Relaxed point defects in Ta4AlC3 (P63/mmc)

Each is one defect in a periodic cell, named by the atoms that it adds and removes. Nearby atoms may have rearranged, and its site needn't be the most stable one. Unless it was free, the lattice is the bulk crystal's, which may come from another functional.

Y in place of one Ta atom (Al14C42Ta55Y), relaxed in r2SCAN:
112
Lattice="-7.813 -2.7065 0 6.2504 -5.413 0 0 0 24.1672" pbc="T T T"
Ta -1.566 -6.324 1.328
Ta 1.593 -6.301 1.298
Ta -6.256 -3.601 1.328
Ta -3.125 -3.609 1.301
Ta -0.003 -3.642 1.298
Ta 3.098 -3.59 1.298
Ta -1.553 -0.901 1.328
C 0.039 -7.194 2.571
C -4.694 -4.504 2.583
C -1.566 -4.52 2.583
C 1.563 -4.511 2.566
C 4.648 -4.489 2.571
C -3.116 -1.803 2.583
C 0.001 -1.849 2.571
Ta -3.154 -5.387 3.784
Ta 0.017 -5.387 3.779
Ta 3.095 -5.411 3.779
Ta -4.651 -2.694 3.784
Ta -1.57 -2.745 3.784
Ta 1.576 -2.734 3.779
Y 0 0 4.029
Al 1.464 -6.331 6.042
Al 3.188 -3.687 6.042
Al 0.036 -3.515 6.042
Al -1.561 -6.081 6.104
Al -6.048 -3.727 6.104
Al -3.125 -3.609 6.06
Al -1.766 -1.018 6.104
Ta 0 0 8.227
Ta -3.14 -5.399 8.311
Ta 0.007 -5.396 8.312
Ta 3.107 -5.415 8.312
Ta -4.668 -2.701 8.311
Ta -1.568 -2.727 8.311
Ta 1.574 -2.721 8.312
C -0.01 -7.221 9.473
C -4.691 -4.504 9.507
C -1.567 -4.517 9.507
C 1.563 -4.511 9.513
C 4.696 -4.518 9.473
C -3.118 -1.805 9.507
C 0.002 -1.794 9.473
Ta -1.563 -6.322 10.754
Ta 1.563 -6.315 10.769
Ta -6.256 -3.605 10.754
Ta -3.125 -3.609 10.779
Ta 0 -3.609 10.769
Ta 3.125 -3.608 10.769
Ta -1.557 -0.899 10.754
C -3.123 -5.415 12.1
C -0.002 -5.413 12.098
C 3.127 -5.415 12.098
C -4.691 -2.707 12.1
C -1.561 -2.704 12.1
C 1.563 -2.705 12.098
C 0 0 12.095
Ta 0 -7.217 13.428
Ta -4.688 -4.511 13.432
Ta -1.562 -4.511 13.432
Ta 1.563 -4.511 13.431
Ta 4.688 -4.511 13.428
Ta -3.125 -1.804 13.432
Ta 0.001 -1.804 13.428
C -1.563 -6.316 14.7
C 1.562 -6.315 14.701
C -6.251 -3.608 14.7
C -3.125 -3.609 14.701
C 0 -3.608 14.701
C 3.125 -3.609 14.701
C -1.562 -0.902 14.7
Ta -3.126 -5.413 15.895
Ta 0 -5.413 15.895
Ta 3.125 -5.413 15.895
Ta -4.688 -2.706 15.895
Ta -1.562 -2.707 15.895
Ta 1.562 -2.706 15.895
Ta 0 0 15.895
Al 0 -7.218 18.121
Al -4.687 -4.511 18.121
Al -1.563 -4.51 18.121
Al 1.563 -4.511 18.12
Al 4.688 -4.51 18.121
Al -3.126 -1.805 18.121
Al -0.001 -1.804 18.121
Ta -3.125 -5.413 20.346
Ta 0.001 -5.414 20.344
Ta 3.126 -5.412 20.344
Ta -4.688 -2.707 20.346
Ta -1.563 -2.706 20.346
Ta 1.561 -2.707 20.344
Ta 0 0 20.347
C -1.561 -6.316 21.542
C 1.563 -6.316 21.541
C -6.252 -3.609 21.542
C -3.125 -3.609 21.542
C -0.001 -3.609 21.541
C 3.126 -3.608 21.541
C -1.562 -0.9 21.542
Ta 0 -7.216 22.818
Ta -4.691 -4.511 22.817
Ta -1.561 -4.513 22.817
Ta 1.563 -4.511 22.813
Ta 4.686 -4.511 22.818
Ta -3.124 -1.802 22.817
Ta 0.001 -1.806 22.818
C -3.126 -5.411 24.145
C 0.001 -5.428 24.135
C 3.137 -5.405 24.135
C -4.685 -2.707 24.145
C -1.564 -2.709 24.145
C 1.55 -2.7 24.135
C 0 0 24.148

Y in place of one Al atom (Al13C42Ta56Y), relaxed in r2SCAN:
112
Lattice="-7.813 -2.7065 0 6.2504 -5.413 0 0 0 24.1672" pbc="T T T"
Ta -1.562 -6.315 1.282
Ta 1.571 -6.32 1.287
Ta -6.241 -3.609 1.28
Ta -3.124 -3.599 1.287
Ta -0.003 -3.6 1.28
Ta 3.121 -3.615 1.28
Ta -1.57 -0.906 1.287
C 0.002 -7.217 2.546
C -1.562 -4.509 2.546
C 4.688 -4.511 2.546
C -4.703 -4.491 2.552
C 1.589 -4.506 2.552
C -3.124 -1.804 2.587
C -0.008 -1.828 2.552
Ta -3.17 -5.388 3.697
Ta 0.046 -5.385 3.697
Ta 0.002 -0.052 3.697
Ta 3.158 -5.402 3.785
Ta -4.712 -2.684 3.785
Ta -1.569 -2.739 3.785
Ta 1.563 -2.706 3.759
Y -1.558 -6.313 6.043
Al 1.566 -6.219 6.043
Al -3.205 -3.656 6.043
Al 0.062 -3.663 6.043
Al -6.327 -3.631 6.043
Al 3.148 -3.528 6.043
Al -1.477 -0.946 6.043
Ta 3.161 -5.401 8.301
Ta -4.709 -2.682 8.3
Ta -1.566 -2.737 8.3
Ta 1.566 -2.705 8.326
Ta -3.168 -5.386 8.388
Ta 0.048 -5.384 8.388
Ta 0.005 -0.05 8.388
C 0.005 -7.215 9.539
C -4.701 -4.489 9.533
C -1.56 -4.508 9.539
C 1.592 -4.504 9.533
C 4.691 -4.51 9.539
C -3.122 -1.802 9.499
C -0.005 -1.826 9.533
Ta -1.559 -6.313 10.803
Ta 1.574 -6.318 10.799
Ta -6.238 -3.608 10.806
Ta -3.121 -3.597 10.799
Ta 0 -3.599 10.806
Ta 3.124 -3.613 10.806
Ta -1.567 -0.905 10.799
C -3.121 -5.405 12.133
C 0.008 -5.414 12.133
C 3.131 -5.41 12.131
C -4.686 -2.703 12.131
C -1.56 -2.707 12.131
C 1.566 -2.704 12.135
C -0.001 0 12.133
Ta 0.003 -7.216 13.458
Ta -4.684 -4.508 13.457
Ta -1.558 -4.509 13.458
Ta 1.567 -4.509 13.457
Ta 4.692 -4.508 13.458
Ta -3.122 -1.802 13.456
Ta 0.003 -1.803 13.457
C -1.559 -6.313 14.725
C 1.567 -6.314 14.724
C -6.247 -3.608 14.726
C -3.122 -3.606 14.724
C 0.005 -3.607 14.726
C 3.128 -3.606 14.726
C -1.56 -0.901 14.724
Ta -1.56 -8.117 15.918
Ta -3.121 -5.411 15.918
Ta 0.003 -5.412 15.918
Ta 3.129 -5.411 15.919
Ta -4.685 -2.705 15.919
Ta -1.559 -2.705 15.919
Ta 1.566 -2.705 15.918
Al 0.001 -7.216 18.126
Al -4.684 -4.509 18.126
Al -1.56 -4.511 18.126
Al 1.565 -4.511 18.126
Al 4.691 -4.509 18.126
Al -3.123 -1.803 18.126
Al 0.001 -1.802 18.126
Ta -1.562 -8.118 20.334
Ta -3.123 -5.413 20.334
Ta 0 -5.413 20.334
Ta 3.127 -5.412 20.333
Ta -4.687 -2.706 20.333
Ta -1.561 -2.706 20.333
Ta 1.564 -2.706 20.334
C -1.562 -6.315 21.528
C 1.565 -6.315 21.528
C -6.25 -3.61 21.526
C -3.125 -3.607 21.528
C 0.002 -3.608 21.526
C 3.125 -3.607 21.527
C -1.563 -0.902 21.528
Ta 0 -7.217 22.794
Ta -4.687 -4.51 22.796
Ta -1.561 -4.511 22.794
Ta 1.564 -4.511 22.796
Ta 4.689 -4.51 22.795
Ta -3.124 -1.804 22.797
Ta 0 -1.804 22.796
C -3.124 -5.407 24.119
C 0.005 -5.416 24.119
C 3.128 -5.412 24.121
C -4.689 -2.704 24.121
C -1.563 -2.708 24.121
C 1.563 -2.706 24.117
C -0.004 -0.002 24.119

Y in place of one C atom (Al14C41Ta56Y), relaxed in r2SCAN:
112
Lattice="-7.813 -2.7065 0 6.2504 -5.413 0 0 0 24.1672" pbc="T T T"
C -1.564 -8.112 0.007
C -3.125 -5.41 0.004
C -0.008 -5.404 0.001
C 3.124 -5.405 0.004
C -4.694 -2.696 0.008
C -1.568 -2.706 0.005
C 1.558 -2.702 0.01
Ta -1.569 -6.312 1.33
Ta 1.556 -6.311 1.33
Ta -6.259 -3.602 1.334
Ta -3.131 -3.605 1.332
Ta -0.006 -3.607 1.33
Ta 3.12 -3.607 1.332
Ta -1.569 -0.901 1.337
C -0.008 -7.214 2.603
C -4.696 -4.51 2.602
C -1.573 -4.511 2.601
C 1.554 -4.51 2.602
C 4.681 -4.509 2.602
C -3.135 -1.803 2.603
C -0.009 -1.805 2.603
Ta -3.137 -5.414 3.8
Ta -0.01 -5.414 3.797
Ta 3.115 -5.413 3.799
Ta 6.24 -5.414 3.798
Ta -4.698 -2.707 3.798
Ta -1.574 -2.708 3.799
Ta 1.552 -2.707 3.798
Al -1.582 -6.327 6.015
Al 1.547 -6.321 6.017
Al -6.272 -3.621 6.017
Al -3.15 -3.619 6.018
Al -0.02 -3.622 6.017
Al 3.108 -3.617 6.018
Al -1.582 -0.916 6.02
Ta -3.152 -5.434 8.224
Ta -0.027 -5.437 8.222
Ta 3.097 -5.429 8.226
Ta -4.72 -2.727 8.222
Ta -1.592 -2.729 8.225
Ta 1.535 -2.73 8.224
Ta -0.03 -0.018 8.225
C -0.025 -7.239 9.433
C -4.721 -4.537 9.432
C -1.602 -4.53 9.436
C 1.541 -4.529 9.436
C 4.655 -4.542 9.444
C -3.154 -1.824 9.442
C -0.033 -1.832 9.433
Ta -1.591 -6.337 10.71
Ta 1.528 -6.329 10.714
Ta -0.023 -3.654 10.711
Ta -6.297 -3.628 10.713
Ta -3.171 -3.634 10.731
Ta 3.103 -3.63 10.743
Ta -1.579 -0.935 10.741
C -3.169 -5.453 12.033
C -0.029 -5.432 12.008
C -4.708 -2.732 12.018
C -1.605 -2.715 12.027
C 1.532 -2.746 12.032
C -0.041 -0.043 12.03
C 3.101 -5.431 12.068
Ta -0.004 -7.293 13.234
Ta -1.632 -4.475 13.247
Ta 1.473 -4.572 13.438
Ta -4.722 -4.531 13.379
Ta 4.706 -4.52 13.381
Ta -0.033 -1.856 13.355
Ta -3.167 -1.82 13.393
C -6.297 -3.624 14.615
C 3.098 -3.647 14.591
C -1.597 -0.99 14.607
C -3.198 -3.632 14.672
C 1.454 -6.268 14.784
C -0.051 -3.781 14.781
Y -0.935 -5.95 15.576
Ta 1.595 -2.682 15.845
Ta -4.753 -2.642 15.845
Ta 3.244 -5.396 15.865
Ta -1.593 -2.808 15.877
Ta -0.063 -0.384 15.943
Ta -3.486 -5.315 16.03
Ta 0.767 -5.004 16.792
Al -0.035 -7.28 18.14
Al 5.02 -4.559 18.084
Al -1.677 -4.489 18.135
Al 0.025 -2.163 18.135
Al -3.18 -1.706 18.107
Al -4.81 -4.147 18.163
Al 2.535 -3.929 18.217
Ta -3.176 -5.417 20.317
Ta 0.006 -5.392 20.293
Ta 3.164 -5.415 20.404
Ta -4.68 -2.672 20.417
Ta -1.585 -2.702 20.384
Ta 1.573 -2.659 20.428
Ta 0.019 -0.018 20.383
C -1.557 -6.295 21.516
C 1.555 -6.279 21.557
C -6.24 -3.588 21.599
C -3.13 -3.621 21.57
C -0.008 -3.607 21.552
C 3.133 -3.599 21.595
C -1.551 -0.895 21.579
Ta 0.004 -7.2 22.832
Ta -1.564 -4.508 22.817
Ta 1.552 -4.508 22.824
Ta 4.693 -4.504 22.835
Ta -3.123 -1.792 22.845
Ta -0.008 -1.794 22.847
Ta -4.685 -4.5 22.854
